SrCuIn2Sn (I4mm)

This crystal was derived from SrAgIn2Sn (I4mm; itself a constructed crystal) by replacing Ag by Cu.

Method
The geometry is from r2SCAN (our DFT code, 500 eV cutoff) under symmetry constraints. Values from PBEsol (our DFT code) follow a separate relaxation.

Computing times, on virtual CPUs of a shared AMD EPYC server
Method | k-points | One run
r2SCAN (our DFT code) | 8×8×8 | 57 s on 1 CPU
PBEsol (our DFT code) | 8×8×8 | 40 s on 1 CPU
r2SCAN+rVV10 (VASP) | 8×8×8 | not given
HSE06 (our DFT code) | 7×7×7 | 94 s on 4 CPUs
One run is the wall time to compute the 5-atom cell from scratch, at fixed geometry with those k-points, plus any analysis of its bands, orbitals and charges, which differs between methods.

The plasma energy is the unscreened one, from the bands' slopes on the Fermi surface, which was sampled on a fine grid of its own, and not on the k-mesh. It is not the plasmon's energy, which is shifted by transitions between bands. Among metals that have been measured, Drude fits to optical data mostly come within 10% of such values for simple and noble metals. They are up to about 40% lower for transition metals and their compounds, and lower still for strongly correlated ones. The mean over directions is a root mean square, and can be far from the value in any one direction: here the values in the basal plane and along c differ by a factor of up to 1.9. The resistivity is only the part that phonons cause in a perfect, ordered crystal, by the Boltzmann equation with harmonic phonons and no thermal expansion. In tests, half of 74 compounds measured 1.1 to 2 times r2SCAN's value, or 1.2 to 2.1 times PBEsol's, in part from their defects. A quarter measured more, carbides often several times as much, and a few about a third less than was computed. The mean over directions is the inverse of the mean conductivity, and is near a polycrystal's value.

Structure
The crystal is tetragonal (I4mm). Its primitive cell in POSCAR format:
SrCuIn2Sn
1.0
0 -4.5903 0
-4.5903 0 0
2.2951 -2.2951 -5.9471
Sr Cu In Sn
1 1 2 1
Direct
0.0023 0.9977 0.9953
0.3832 0.6168 0.2335
0.7675 0.7325 0.4649
0.2675 0.2325 0.4649
0.5994 0.4006 0.8012

Properties
Property | Method and value
Formation energy (eV/atom) | r2SCAN gives −0.418, PBEsol gives −0.371
Volume per atom (Å³) | r2SCAN gives 25.06, PBEsol gives 24.37
Resistivity from phonons at 300 K (mean over directions), in μΩ cm | r2SCAN gives 13.8, PBEsol gives 13.7
Drude plasma energy (mean over directions), in eV | r2SCAN gives 4.58, PBEsol gives 4.68

It has no band gap in r2SCAN. It has none in HSE06 either.

Stability
At 0 K, r2SCAN finds no imaginary vibration in a supercell of 135 atoms.